Relaxed structures from a DFT study of P on Sc's site in ScAl7N8 (Cm)

They can include metastable forms and reference structures, such as a clean host or a free molecule. Learned potentials proposed many of the starting structures, and made any amorphous part.

A periodic cell (Al28N32PSc3, charge +2), relaxed in r2SCAN:
64
Lattice="-5.0116 6.3218 5.4805 5.0116 6.3218 -5.4805 -5.0257 6.3218 -5.484" pbc="T T T"
Al 0.043 11.107 -8.221
N -0.617 9.538 -7.47
Al -2.503 9.505 -7.346
Al -2.459 12.644 -7.304
N -0.533 12.643 -7.283
Al -2.503 15.782 -7.345
P -4.971 6.325 -5.471
Al 0.003 6.322 -5.472
N 1.912 6.322 -5.471
Al -4.956 9.463 -5.508
N -3.024 9.489 -5.478
Sc -0.032 9.502 -5.485
N 2.07 9.451 -5.471
N -2.977 12.643 -5.483
Al -4.956 15.822 -5.508
N -3.025 15.797 -5.478
N -5.507 7.708 -4.67
N -5.503 17.583 -4.674
Al 2.523 7.863 -4.574
N -0.652 7.797 -4.529
Al -2.518 7.916 -4.53
N -5.591 10.895 -4.498
Al -2.473 11.095 -4.524
Al -2.473 14.191 -4.524
N -5.591 14.39 -4.498
N -0.581 11.18 -4.421
Al 0.027 4.77 -2.761
N 1.957 4.763 -2.765
Al 0.027 7.873 -2.762
N 1.956 7.88 -2.764
N -3.083 4.732 -2.728
Al -4.968 7.859 -2.739
N -3.083 7.911 -2.728
Al -4.982 11.029 -2.733
N -3.055 11.072 -2.701
Al 0.058 11.051 -2.68
N -3.055 14.215 -2.7
Al -4.981 14.257 -2.733
N -5.629 9.427 -1.988
N -0.607 6.321 -1.939
Al -7.495 12.643 -1.865
Al -2.439 3.161 -1.822
N -0.521 3.173 -1.83
Al -2.49 6.321 -1.838
Al -2.44 9.482 -1.822
N -0.522 9.47 -1.829
N -5.591 12.643 -1.824
Al -2.526 12.643 -1.78
N -0.501 12.641 -1.581
N -2.997 6.322 0.027
Sc -0.032 6.321 0.018
Sc -5.043 9.461 -0.004
N -2.941 9.515 0.01
N -8.285 12.641 -0.002
Al -4.961 6.322 0.059
Al -2.454 4.703 0.948
Al -2.454 7.94 0.948
Al -2.487 11.102 0.906
Al -7.527 11.047 0.951
N -5.661 11.168 0.951
N -5.592 7.785 1.062
N -3.068 4.746 2.767
Al -4.953 7.912 2.803
N -3.067 7.896 2.767

A periodic cell (Al28N32PSc3), relaxed in r2SCAN:
64
Lattice="-5.0116 6.3218 5.4805 5.0116 6.3218 -5.4805 -5.0257 6.3218 -5.484" pbc="T T T"
Al 0.018 11.105 -8.27
N -0.622 9.529 -7.488
Al -2.503 9.477 -7.332
Al -2.443 12.643 -7.282
N -0.519 12.643 -7.28
Al -0.238 6.322 -5.466
N 1.79 6.321 -5.468
P 4.983 6.321 -5.48
Al -4.981 9.395 -5.48
N -3.022 9.457 -5.465
N 2.065 9.481 -5.487
Sc -0.004 9.551 -5.503
N -2.977 12.643 -5.465
N -3.022 15.83 -5.466
Al -4.981 15.892 -5.48
N -5.676 7.733 -4.636
Al -2.368 7.882 -4.551
Al 2.41 7.856 -4.568
N -5.676 17.553 -4.636
N -5.592 10.878 -4.529
Al -2.468 11.075 -4.525
Al -2.468 14.211 -4.524
N -5.592 14.408 -4.529
N -0.473 7.94 -4.439
N -0.582 11.196 -4.421
N -3.082 4.742 -2.764
Al -4.993 7.859 -2.79
N -3.082 7.901 -2.764
Al -4.958 11.011 -2.778
Al -4.958 14.276 -2.778
Al 0.068 4.737 -2.695
N 1.967 4.76 -2.703
Al 0.068 7.906 -2.695
N 1.967 7.883 -2.703
N -3.056 11.033 -2.723
Al 0.027 11.097 -2.657
N -3.057 14.254 -2.723
N -5.633 9.436 -2.008
N -5.455 12.643 -2.002
Al -2.495 6.321 -1.861
N -0.606 6.322 -1.924
Al -7.514 9.488 -1.852
N -0.521 3.144 -1.8
Al -2.435 3.174 -1.833
Al -2.435 9.469 -1.833
N -0.52 9.499 -1.8
Al -7.37 12.643 -1.849
Al -2.643 12.643 -1.777
N -0.688 12.643 -1.638
N -2.994 6.322 0.019
Sc -0.034 6.321 0.036
Sc -5.015 9.414 -0.023
N -2.947 9.484 -0.007
N -7.24 12.643 -0.027
Al -4.955 6.321 0.059
Al -7.379 11.083 0.93
Al -2.601 11.108 0.913
Al -2.452 4.704 0.952
Al -2.452 7.939 0.953
N -5.484 11.025 1.042
N -5.593 7.769 1.06
N -3.078 4.768 2.768
Al -4.985 7.867 2.824
N -3.078 7.875 2.768

A periodic cell (Al28N32PSc3, charge +1, atomic moments summing to 0.7 μB), relaxed in r2SCAN:
64
Lattice="-5.0116 6.3218 5.4805 5.0116 6.3218 -5.4805 -5.0257 6.3218 -5.484" pbc="T T T"
Al 0.041 11.103 -8.246
N -0.616 9.533 -7.479
Al -2.5 9.489 -7.336
Al -2.443 12.643 -7.294
N -0.518 12.643 -7.285
N -2.726 6.322 -5.481
Al -0.06 6.321 -5.468
N 1.872 6.322 -5.469
Al -4.959 9.435 -5.494
N -3.015 9.477 -5.468
Sc -0.013 9.526 -5.496
N 2.069 9.467 -5.477
N -2.97 12.643 -5.476
N -3.015 15.81 -5.468
Al -4.959 15.852 -5.493
N -5.597 7.731 -4.649
Al 2.471 7.866 -4.567
N -5.598 17.556 -4.649
Al -2.426 7.896 -4.538
N -0.546 7.854 -4.492
N -5.588 10.892 -4.509
Al -2.467 11.086 -4.526
Al -2.467 14.201 -4.526
N -5.588 14.394 -4.509
N -0.577 11.186 -4.423
Al -4.97 7.861 -2.766
Al -4.965 11.022 -2.751
Al -4.966 14.265 -2.751
N -3.073 4.732 -2.741
Al 0.056 4.755 -2.731
N 1.967 4.761 -2.733
N -3.073 7.911 -2.741
Al 0.056 7.887 -2.731
N 1.967 7.883 -2.732
N -3.055 11.051 -2.714
Al 0.051 11.074 -2.672
N -3.055 14.235 -2.714
N -5.627 9.432 -1.999
N -0.601 6.321 -1.936
Al -7.511 9.476 -1.855
N -5.512 12.643 -1.885
Al -2.434 3.166 -1.825
N -0.515 3.16 -1.818
Al -2.488 6.321 -1.85
Al -2.433 9.477 -1.825
N -0.514 9.483 -1.818
Al -7.423 12.643 -1.838
Al -2.589 12.643 -1.789
N -0.622 12.643 -1.639
N -2.994 6.321 0.022
Sc -0.027 6.321 0.022
Sc -5.025 9.438 -0.015
N -2.942 9.498 0.003
P -0.055 12.643 -0.01
Al -4.954 6.321 0.057
Al -2.45 4.706 0.95
Al -2.45 7.937 0.95
Al -7.438 11.069 0.942
Al -2.541 11.099 0.913
N -5.557 11.111 0.989
N -5.588 7.779 1.058
N -3.064 4.759 2.766
Al -4.961 7.89 2.809
N -3.064 7.883 2.766

A periodic cell (Al56N64PSc7, charge +2), relaxed in r2SCAN:
128
Lattice="-10.0372 -6.3218 -0.0035 10.0372 -6.3218 0.0035 0.0141 -6.3218 10.9645" pbc="T T T"
Sc -5.017 -9.474 0.004
N -2.92 -9.515 0.01
N 1.968 -9.497 0.01
P -9.99 -6.322 0.006
N -8.295 -6.322 0.001
Al -4.965 -6.322 0.026
N -3.016 -6.322 0.02
Sc -0.025 -6.322 0.01
Al 4.988 -6.322 0.024
N 6.924 -6.322 0.018
Sc -5.017 -3.17 0.004
N -2.92 -3.129 0.011
N 1.968 -3.147 0.01
N -0.491 -11.266 0.813
N -0.491 -1.377 0.813
Al -2.504 -11.106 0.914
Al -2.453 -7.935 0.947
Al 2.535 -7.89 0.947
Al 7.534 -7.86 0.919
Al 2.534 -4.754 0.947
Al -2.453 -4.709 0.947
Al 2.511 -11.053 0.958
N -0.57 -8.062 0.974
Al -7.526 -7.913 0.954
N -5.66 -7.783 0.964
N 4.415 -7.823 0.983
N -5.661 -4.86 0.964
N 4.415 -4.821 0.982
N -0.57 -4.582 0.974
Al 0.044 -14.191 2.744
N -3.062 -11.087 2.726
Al 0.044 -11.097 2.744
N 1.928 -11.055 2.749
N -8.109 -7.911 2.745
Al -5.003 -7.88 2.736
N -3.089 -7.892 2.741
Al 0.039 -7.935 2.74
Al 5.044 -7.883 2.74
N 6.975 -7.879 2.73
Al -5.003 -4.765 2.736
N -3.089 -4.752 2.74
Al 5.044 -4.761 2.74
Al 0.039 -4.71 2.74
N 1.938 -7.919 2.757
N 1.937 -4.725 2.758
N -0.629 -9.528 3.481
N -5.648 -6.322 3.538
N 4.398 -6.322 3.54
N -0.629 -3.116 3.482
Al 2.516 -12.644 3.647
Al -2.519 -9.489 3.62
Al 7.519 -9.477 3.624
Al 2.51 -6.322 3.64
Al -2.447 -12.644 3.661
N -0.529 -12.644 3.656
Al -7.46 -9.487 3.66
N -5.538 -9.482 3.655
Al 2.577 -9.479 3.664
N 4.499 -9.484 3.658
Al -2.447 -6.322 3.65
N -0.522 -6.322 3.661
N -2.953 -12.644 5.478
Al 0.044 -12.644 5.513
N 1.993 -12.644 5.494
Sc 5.018 -12.644 5.479
N -7.997 -9.482 5.476
Al -4.97 -9.48 5.507
N -3.004 -9.476 5.492
Sc -0.038 -9.466 5.468
N 2.04 -9.483 5.48
Al 5.067 -9.485 5.511
N 7.033 -9.49 5.495
Sc 10 -9.5 5.471
N -2.943 -6.322 5.478
Al 0.047 -6.322 5.529
N 1.993 -6.322 5.501
Sc 5.007 -6.322 5.484
Al -2.463 -14.208 6.426
Al 2.557 -14.242 6.425
Al -2.463 -11.079 6.426
Al 7.577 -11.09 6.441
Al -7.484 -11.043 6.418
Al 2.557 -11.045 6.425
Al -2.461 -7.875 6.437
Al 2.553 -7.923 6.422
N -0.574 -14.14 6.463
N -0.574 -11.148 6.463
N -5.601 -10.964 6.473
N 4.448 -10.967 6.475
N -5.59 -7.998 6.471
N 4.437 -8.001 6.476
N -0.572 -7.782 6.542
N -0.571 -4.861 6.542
N -3.079 -14.237 8.244
Al 0.045 -14.203 8.222
N 1.947 -14.215 8.237
N -8.089 -11.077 8.249
N -3.079 -11.05 8.244
Al 0.045 -11.085 8.223
N 1.947 -11.073 8.237
Al 5.06 -11.053 8.234
Al -4.992 -11.043 8.234
Al -4.977 -7.912 8.231
Al 5.046 -7.922 8.237
Al 0.064 -17.377 8.28
N 6.994 -11.07 8.263
N -3.043 -7.895 8.259
Al 0.064 -7.91 8.28
N 1.949 -7.889 8.252
N -0.609 -12.644 9.034
N -5.625 -9.475 9.038
N 4.412 -9.49 9.042
Al -2.432 -15.802 9.137
N -0.518 -15.804 9.141
Al 2.533 -15.794 9.121
Al -7.482 -12.644 9.109
Al -2.493 -12.644 9.119
Al 2.578 -12.644 9.133
N 4.494 -12.644 9.139
Al -2.432 -9.485 9.137
N -0.518 -9.483 9.142
Al 2.533 -9.494 9.121
N -5.579 -12.643 9.173
Al 7.502 -12.644 9.189
N -0.501 -6.322 9.384
Al 0.062 -15.834 10.941
Al 0.062 -9.454 10.942
N 2.06 -12.644 10.962

A periodic cell (Al56N64PSc7), relaxed in r2SCAN:
128
Lattice="-10.0372 -6.3218 -0.0035 10.0372 -6.3218 0.0035 0.0141 -6.3218 10.9645" pbc="T T T"
Al 0.031 -9.55 0.007
N -2.918 -9.518 0.001
N 1.97 -9.519 0.02
Al -5.246 -6.322 0.019
N -2.995 -6.322 0.025
Sc -0.083 -6.322 0.015
N 2.012 -6.322 0.004
Al 4.953 -6.322 0.04
N 6.866 -6.322 0.026
N -2.918 -3.126 0.002
Al 0.031 -3.094 0.007
N 1.97 -3.125 0.02
N -0.619 -11.23 0.85
Al -2.533 -11.105 0.925
Al 2.661 -11.081 0.936
Al -7.376 -7.885 0.932
Al -2.493 -7.921 0.942
Al 2.509 -7.902 0.946
Al 7.505 -7.86 0.929
Al -2.493 -4.723 0.943
Al 2.509 -4.742 0.946
N -0.618 -1.413 0.85
N -0.581 -8.071 0.983
N -5.47 -7.916 1.038
N 4.387 -7.812 1.002
N 4.387 -4.831 1.002
N -5.471 -4.727 1.038
N -0.581 -4.572 0.984
N -3.088 -11.085 2.747
Al 0.052 -11.103 2.701
N 1.95 -11.062 2.72
Al -9.985 -7.863 2.697
N -8.087 -7.904 2.717
Al 0.032 -7.942 2.74
Al 0.032 -4.702 2.741
Al -4.932 -7.9 2.776
N -3.032 -7.891 2.785
N 1.933 -7.922 2.766
Al 5.027 -7.887 2.753
N 6.949 -7.881 2.75
N -3.032 -4.752 2.785
Al 5.027 -4.757 2.753
Al -4.932 -4.744 2.776
N 1.933 -4.721 2.766
N -0.609 -9.542 3.495
N -5.619 -6.322 3.538
N -0.609 -3.101 3.495
N -0.521 -12.644 3.649
Al 2.537 -12.644 3.62
Al -2.494 -9.499 3.63
Al 7.544 -9.466 3.633
Al 2.502 -6.322 3.646
N 4.388 -6.322 3.557
Al -2.442 -12.644 3.656
Al -7.458 -9.474 3.653
N -5.536 -9.483 3.681
Al 2.579 -9.492 3.656
N 4.501 -9.482 3.684
Al -2.415 -6.322 3.675
N -0.498 -6.322 3.675
N -2.936 -12.644 5.482
Al 0.057 -12.644 5.497
N 2.004 -12.644 5.483
Sc 5.017 -12.643 5.483
N -7.992 -9.483 5.477
Al -4.966 -9.479 5.508
N -2.995 -9.477 5.497
Sc -0.025 -9.46 5.474
N 2.045 -9.482 5.48
Al 5.071 -9.486 5.511
N 7.043 -9.488 5.5
N -2.942 -6.322 5.495
Al 0.054 -6.322 5.542
N 1.996 -6.322 5.507
Sc 5.019 -6.322 5.492
Sc -0.025 -3.183 5.474
Al -2.438 -14.209 6.426
Al 2.551 -14.243 6.425
Al -2.438 -11.078 6.426
Al -7.478 -11.045 6.431
Al 2.551 -11.044 6.425
Al 2.56 -7.92 6.434
N -0.552 -14.138 6.457
N -0.552 -11.149 6.457
Al 7.577 -11.087 6.454
N -5.593 -10.954 6.454
N 4.44 -10.969 6.47
N -5.598 -7.996 6.466
N 4.445 -8.011 6.457
Al -2.461 -7.878 6.45
N -0.574 -7.783 6.545
N -0.573 -4.86 6.545
N -3.034 -14.261 8.229
Al 0.038 -14.21 8.232
N 1.943 -14.221 8.239
Al 0.038 -11.077 8.232
N 1.943 -11.066 8.239
Al -4.939 -11.033 8.2
N -3.034 -11.027 8.229
Al 5.033 -11.044 8.233
Al -5.004 -7.921 8.23
Al 5.098 -7.932 8.203
Al -9.985 -11.099 8.3
N -8.091 -11.101 8.251
N 6.953 -11.061 8.257
N -3.084 -7.905 8.253
Al 0.053 -7.867 8.303
N 1.947 -7.864 8.254
N -5.42 -12.643 9.016
N -0.618 -12.644 9.022
N -5.639 -9.494 9.016
N 4.398 -9.471 9.02
Al -2.419 -15.815 9.14
N -0.508 -15.819 9.147
Al 2.519 -15.822 9.129
Al -7.346 -12.643 9.127
Al -2.529 -12.644 9.14
Al 2.55 -12.644 9.142
N 4.467 -12.643 9.143
Al -2.419 -9.472 9.14
N -0.508 -9.469 9.147
Al 2.519 -9.465 9.129
Al 7.445 -12.644 9.186
N -0.666 -6.322 9.32
N -7.23 -12.644 10.948
Sc 5.062 -15.765 10.951
Sc 5.062 -9.522 10.951
P 0.008 -6.322 10.958

A periodic cell (Al56N64PSc7, charge +1, atomic moments summing to 0.7 μB), relaxed in r2SCAN:
128
Lattice="-10.0372 -6.3218 -0.0035 10.0372 -6.3218 0.0035 0.0141 -6.3218 10.9645" pbc="T T T"
N -2.935 -9.513 0.001
N 1.971 -9.503 0.018
N -7.765 -6.322 0.003
Al -5.002 -6.322 0.022
N -3.001 -6.321 0.018
Sc -0.044 -6.322 0.014
Al 4.96 -6.322 0.029
N 6.882 -6.322 0.019
N -2.935 -3.13 0.002
N 1.971 -3.142 0.018
N -0.585 -11.243 0.831
N -0.584 -1.4 0.832
Al -2.538 -11.101 0.92
Al 2.598 -11.078 0.94
Al -7.439 -7.888 0.936
Al -2.469 -7.936 0.944
Al 2.517 -7.894 0.948
Al 7.5 -7.864 0.924
Al -2.468 -4.707 0.945
Al 2.517 -4.75 0.948
N -0.575 -8.067 0.972
N -5.551 -7.834 0.99
N 4.397 -7.818 0.993
N -5.551 -4.809 0.989
N 4.397 -4.826 0.993
N -0.575 -4.576 0.973
N -3.084 -11.087 2.737
Al 0.047 -11.1 2.716
N 1.939 -11.055 2.731
Al -9.99 -7.865 2.714
N -8.098 -7.912 2.728
Al 0.034 -7.939 2.736
Al 5.03 -7.884 2.747
N 6.953 -7.879 2.741
Al 5.03 -4.76 2.747
Al 0.034 -4.705 2.736
Al -4.966 -7.887 2.751
N -3.06 -7.892 2.759
N 1.933 -7.92 2.763
Al -4.967 -4.757 2.751
N -3.06 -4.752 2.759
N 1.932 -4.724 2.763
N -0.621 -9.535 3.484
N -5.635 -6.322 3.537
N 4.386 -6.322 3.548
N -0.62 -3.108 3.485
N -0.524 -12.643 3.65
Al 2.523 -12.644 3.625
Al -2.508 -9.496 3.623
Al 7.53 -9.47 3.626
Al 2.499 -6.322 3.644
Al -2.442 -12.644 3.654
Al -7.463 -9.479 3.653
N -5.539 -9.481 3.663
Al 2.574 -9.487 3.656
N 4.498 -9.485 3.666
Al -2.437 -6.322 3.663
N -0.517 -6.322 3.661
N -2.946 -12.644 5.475
Al 0.049 -12.644 5.503
N 1.998 -12.644 5.482
Sc 5.014 -12.644 5.479
N -7.993 -9.485 5.474
Al -4.971 -9.48 5.505
N -3.003 -9.479 5.491
Sc -0.031 -9.464 5.465
N 2.044 -9.481 5.478
Al 5.066 -9.485 5.509
N 7.034 -9.487 5.494
N -2.947 -6.322 5.486
Al 0.045 -6.322 5.529
N 1.99 -6.322 5.504
Sc 5.013 -6.322 5.484
Sc -0.031 -3.179 5.465
Al -2.451 -14.208 6.422
Al 2.547 -14.243 6.423
Al -2.451 -11.079 6.423
Al 7.571 -11.086 6.446
Al -7.486 -11.046 6.427
Al 2.547 -11.045 6.423
Al -2.466 -7.878 6.442
Al 2.551 -7.919 6.43
N -0.564 -14.139 6.458
N -0.564 -11.148 6.458
N -5.599 -10.963 6.463
N 4.435 -10.966 6.465
N -5.602 -7.999 6.462
N 4.439 -8.002 6.466
N -0.578 -7.785 6.534
N -0.578 -4.858 6.534
N -3.06 -14.247 8.233
Al 0.039 -14.21 8.226
N 1.942 -14.219 8.238
N -8.094 -11.094 8.248
Al 0.039 -11.077 8.226
N 1.942 -11.069 8.238
Al -4.969 -11.039 8.218
N -3.059 -11.04 8.234
Al 5.035 -11.046 8.227
Al -5.002 -7.919 8.223
Al 5.069 -7.926 8.221
Al -9.985 -11.082 8.28
N 6.957 -11.059 8.254
N -3.08 -7.906 8.251
Al 0.053 -7.884 8.284
N 1.944 -7.872 8.251
N -0.609 -12.644 9.028
N -5.64 -9.485 9.024
N 4.397 -9.48 9.027
Al -2.43 -15.809 9.136
N -0.517 -15.816 9.141
Al 2.517 -15.813 9.125
Al -7.408 -12.644 9.143
N -5.49 -12.643 9.116
Al -2.501 -12.643 9.117
Al 2.56 -12.644 9.135
N 4.476 -12.644 9.137
Al -2.43 -9.478 9.136
N -0.517 -9.471 9.141
Al 2.517 -9.475 9.124
Al 7.444 -12.643 9.175
N -0.635 -6.322 9.328
Al 0.056 -15.857 10.953
Sc 5.036 -15.788 10.956
N 2.044 -12.644 10.962
P 9.987 -12.644 10.952
Sc 5.036 -9.499 10.956
Al 0.056 -9.43 10.953

A periodic cell (Al28N32PSc3), relaxed in r2SCAN:
64
Lattice="-5.0116 6.3218 5.4805 5.0116 6.3218 -5.4805 -5.0257 6.3218 -5.484" pbc="T T T"
Al -0.001 11.073 -8.273
N -0.609 9.493 -7.423
Al -2.487 9.509 -7.35
Al -2.451 12.635 -7.302
N -0.535 12.627 -7.254
Al -2.508 15.781 -7.328
Al -4.932 9.418 -5.57
Al 0.009 6.321 -5.474
N 1.908 6.302 -5.462
N -3.183 6.374 -5.513
N 2.063 9.444 -5.47
N -2.975 9.532 -5.467
Sc -0.027 9.523 -5.471
N -2.957 12.653 -5.473
N -3.03 15.789 -5.478
Al -4.999 15.854 -5.446
N -5.585 7.76 -4.569
Al 2.524 7.844 -4.561
N -0.61 7.811 -4.518
Al -2.467 7.942 -4.533
N -5.581 10.88 -4.522
Al -2.452 11.111 -4.512
Al -2.462 14.208 -4.516
N -5.585 14.312 -4.508
N -5.558 17.354 -4.54
N -0.567 11.196 -4.396
Al 0.002 4.807 -2.795
N 1.929 4.767 -2.755
Al -4.981 11.007 -2.755
N -3.11 4.743 -2.721
Al -4.987 7.835 -2.743
N -3.088 7.911 -2.743
Al 0.03 7.89 -2.743
N 1.946 7.88 -2.745
N -3.067 11.063 -2.707
Al -4.983 14.245 -2.741
N -3.064 14.217 -2.699
Al 0.051 11.064 -2.641
N -5.633 9.421 -1.979
N -0.574 3.263 -1.881
N -0.628 6.345 -1.949
Al -7.452 12.657 -1.886
Al -2.464 3.185 -1.834
Al -2.51 6.317 -1.847
Al -2.444 9.479 -1.818
N -0.527 9.463 -1.822
N -5.563 12.624 -1.839
Al -2.523 12.632 -1.772
N -0.578 12.614 -1.684
P 0.284 0.706 -0.388
N -3.004 6.308 0.02
Sc -0.013 6.295 -0.003
Sc -5.06 9.491 0.01
N -2.971 9.49 -0.007
Al -4.964 6.337 0.077
Al -2.442 4.692 0.941
Al -2.443 7.931 0.92
Al -7.621 11.08 0.934
Al -2.377 11.077 0.911
N -5.718 11.2 0.937
N -5.579 7.813 1.073
N -3.028 7.907 2.724
N -3.058 4.75 2.77
Al -4.931 7.957 2.851

A periodic cell (Al28N32PSc3, charge +2), relaxed in HSE06:
64
Lattice="-5.0116 6.3218 5.4805 5.0116 6.3218 -5.4805 -5.0257 6.3218 -5.484" pbc="T T T"
Al 0.041 11.105 -8.215
N -0.616 9.539 -7.457
Al -2.504 9.506 -7.347
Al -2.46 12.643 -7.301
N -0.533 12.644 -7.281
Al -2.504 15.781 -7.348
N -3.27 6.325 -5.477
Al 0.001 6.321 -5.473
N 1.913 6.322 -5.467
N 2.065 9.449 -5.472
Al -4.957 9.461 -5.507
N -3.025 9.489 -5.477
Sc -0.029 9.501 -5.485
N -2.981 12.643 -5.48
Al -4.956 15.827 -5.508
N -3.024 15.798 -5.478
N -5.495 7.691 -4.677
N -5.5 17.589 -4.67
Al 2.53 7.864 -4.574
N -0.641 7.804 -4.534
Al -2.509 7.919 -4.528
N -5.586 10.902 -4.502
Al -2.471 11.096 -4.521
Al -2.472 14.191 -4.521
N -5.586 14.386 -4.503
N -0.576 11.17 -4.424
Al 0.022 4.774 -2.761
N 1.954 4.765 -2.765
Al 0.024 7.868 -2.76
N 1.956 7.877 -2.766
N -3.084 4.733 -2.729
Al -4.971 7.859 -2.738
N -3.085 7.91 -2.73
Al -4.989 11.027 -2.732
N -3.06 11.07 -2.7
Al 0.055 11.052 -2.678
N -3.061 14.216 -2.7
Al -4.989 14.26 -2.732
N -5.627 9.425 -1.978
N -0.604 6.321 -1.925
Al -7.502 12.644 -1.867
Al -2.441 3.161 -1.823
N -0.521 3.174 -1.829
Al -2.489 6.322 -1.838
Al -2.44 9.481 -1.823
N -0.52 9.468 -1.83
N -5.597 12.643 -1.824
Al -2.535 12.643 -1.782
N -0.509 12.646 -1.588
N -2.995 6.321 0.028
Sc -0.029 6.322 0.023
Sc -5.041 9.465 -0.005
N -2.947 9.515 0.008
P -9.974 12.637 -0.007
Al -4.96 6.32 0.064
Al -2.452 4.7 0.948
Al -2.452 7.943 0.947
Al -2.485 11.1 0.907
N -5.656 11.161 0.946
Al -7.525 11.048 0.952
N -5.588 7.794 1.053
N -3.069 4.746 2.765
Al -4.957 7.915 2.798
N -3.07 7.898 2.765

A periodic cell (Al28N32PSc3, charge +1, net moment 1 μB), relaxed in HSE06:
64
Lattice="-5.0116 6.3218 5.4805 5.0116 6.3218 -5.4805 -5.0257 6.3218 -5.484" pbc="T T T"
Al 0.038 11.105 -8.245
N -0.61 9.536 -7.468
Al -2.498 9.487 -7.34
Al -2.445 12.643 -7.291
N -0.52 12.644 -7.282
Al -0.063 6.322 -5.467
N 1.875 6.321 -5.466
Al -4.958 9.432 -5.491
N -3.014 9.477 -5.47
Sc -0.011 9.527 -5.495
N 2.065 9.47 -5.482
N -2.974 12.643 -5.472
N -3.014 15.81 -5.47
Al -4.958 15.855 -5.492
N -5.601 7.722 -4.654
N -5.601 17.565 -4.653
Al 2.467 7.872 -4.565
Al -2.42 7.892 -4.543
N -0.536 7.863 -4.496
N -5.583 10.899 -4.517
Al -2.466 11.084 -4.523
Al -2.466 14.202 -4.523
N -5.583 14.388 -4.517
N -0.573 11.18 -4.428
Al -4.974 7.861 -2.765
Al -4.972 11.017 -2.752
Al -4.972 14.269 -2.753
N -3.076 4.733 -2.747
Al 0.049 4.758 -2.731
N 1.962 4.761 -2.73
N -3.077 7.909 -2.748
Al 0.049 7.886 -2.731
N 1.962 7.881 -2.73
N -3.06 11.05 -2.712
Al 0.045 11.076 -2.672
N -3.06 14.237 -2.712
N -5.624 9.429 -1.987
Al -2.49 6.321 -1.854
N -0.6 6.322 -1.922
Al -7.511 9.477 -1.859
N -5.505 12.643 -1.887
Al -2.432 3.169 -1.83
N -0.512 3.159 -1.815
Al -2.434 9.473 -1.83
N -0.514 9.485 -1.815
Al -7.417 12.643 -1.838
Al -2.594 12.643 -1.79
N -0.625 12.643 -1.626
N -2.988 6.322 0.021
Sc -0.023 6.322 0.024
Sc -5.023 9.438 -0.015
N -2.947 9.495 -0.001
N -7.732 12.643 -0.005
P -0.043 12.643 -0.008
Al -4.95 6.321 0.06
Al -7.431 11.073 0.938
Al -2.544 11.093 0.916
Al -2.449 4.705 0.953
Al -2.449 7.937 0.953
N -5.548 11.102 0.984
N -5.584 7.785 1.052
N -3.07 4.761 2.767
Al -4.966 7.888 2.808
N -3.069 7.882 2.767

A periodic cell (Al28N32PSc3), relaxed in HSE06:
64
Lattice="-5.0116 6.3218 5.4805 5.0116 6.3218 -5.4805 -5.0257 6.3218 -5.484" pbc="T T T"
Al 0.015 11.104 -8.27
N -0.618 9.529 -7.477
Al -2.502 9.477 -7.334
Al -2.443 12.643 -7.285
N -0.518 12.643 -7.277
Al -0.229 6.321 -5.464
N 1.794 6.322 -5.47
P 4.97 6.322 -5.479
Al -4.982 9.398 -5.479
N -3.022 9.456 -5.467
Sc -0.003 9.546 -5.5
N 2.058 9.484 -5.489
N -2.981 12.643 -5.467
N -3.022 15.83 -5.467
Al -4.982 15.889 -5.48
N -5.677 7.735 -4.636
Al 2.408 7.858 -4.571
N -5.677 17.552 -4.637
Al -2.369 7.881 -4.549
N -5.589 10.887 -4.531
Al -2.469 11.075 -4.526
Al -2.469 14.211 -4.526
N -5.589 14.4 -4.531
N -0.473 7.942 -4.444
N -0.579 11.189 -4.426
N -3.084 4.742 -2.762
Al -4.996 7.861 -2.789
N -3.084 7.9 -2.762
Al -4.958 11.009 -2.777
Al -4.958 14.277 -2.777
Al 0.066 4.74 -2.699
N 1.967 4.758 -2.705
Al 0.066 7.902 -2.699
N 1.967 7.884 -2.705
N -3.056 11.033 -2.724
Al 0.024 11.096 -2.658
N -3.055 14.254 -2.724
N -5.63 9.436 -1.996
N -5.455 12.643 -2.002
Al -2.496 6.321 -1.858
N -0.605 6.321 -1.915
Al -7.514 9.488 -1.853
N -0.518 3.146 -1.801
Al -2.434 3.174 -1.833
Al -2.435 9.469 -1.834
N -0.519 9.496 -1.801
Al -7.369 12.643 -1.848
Al -2.642 12.643 -1.777
N -0.687 12.644 -1.637
N -2.993 6.321 0.022
Sc -0.031 6.322 0.034
Sc -5.014 9.418 -0.019
N -2.954 9.481 -0.008
N -7.227 12.643 -0.026
Al -4.955 6.322 0.062
Al -7.381 11.084 0.932
Al -2.603 11.107 0.909
Al -2.452 4.704 0.954
Al -2.452 7.939 0.954
N -5.484 11.023 1.037
N -5.591 7.776 1.054
N -3.079 4.768 2.769
Al -4.987 7.869 2.822
N -3.078 7.875 2.769
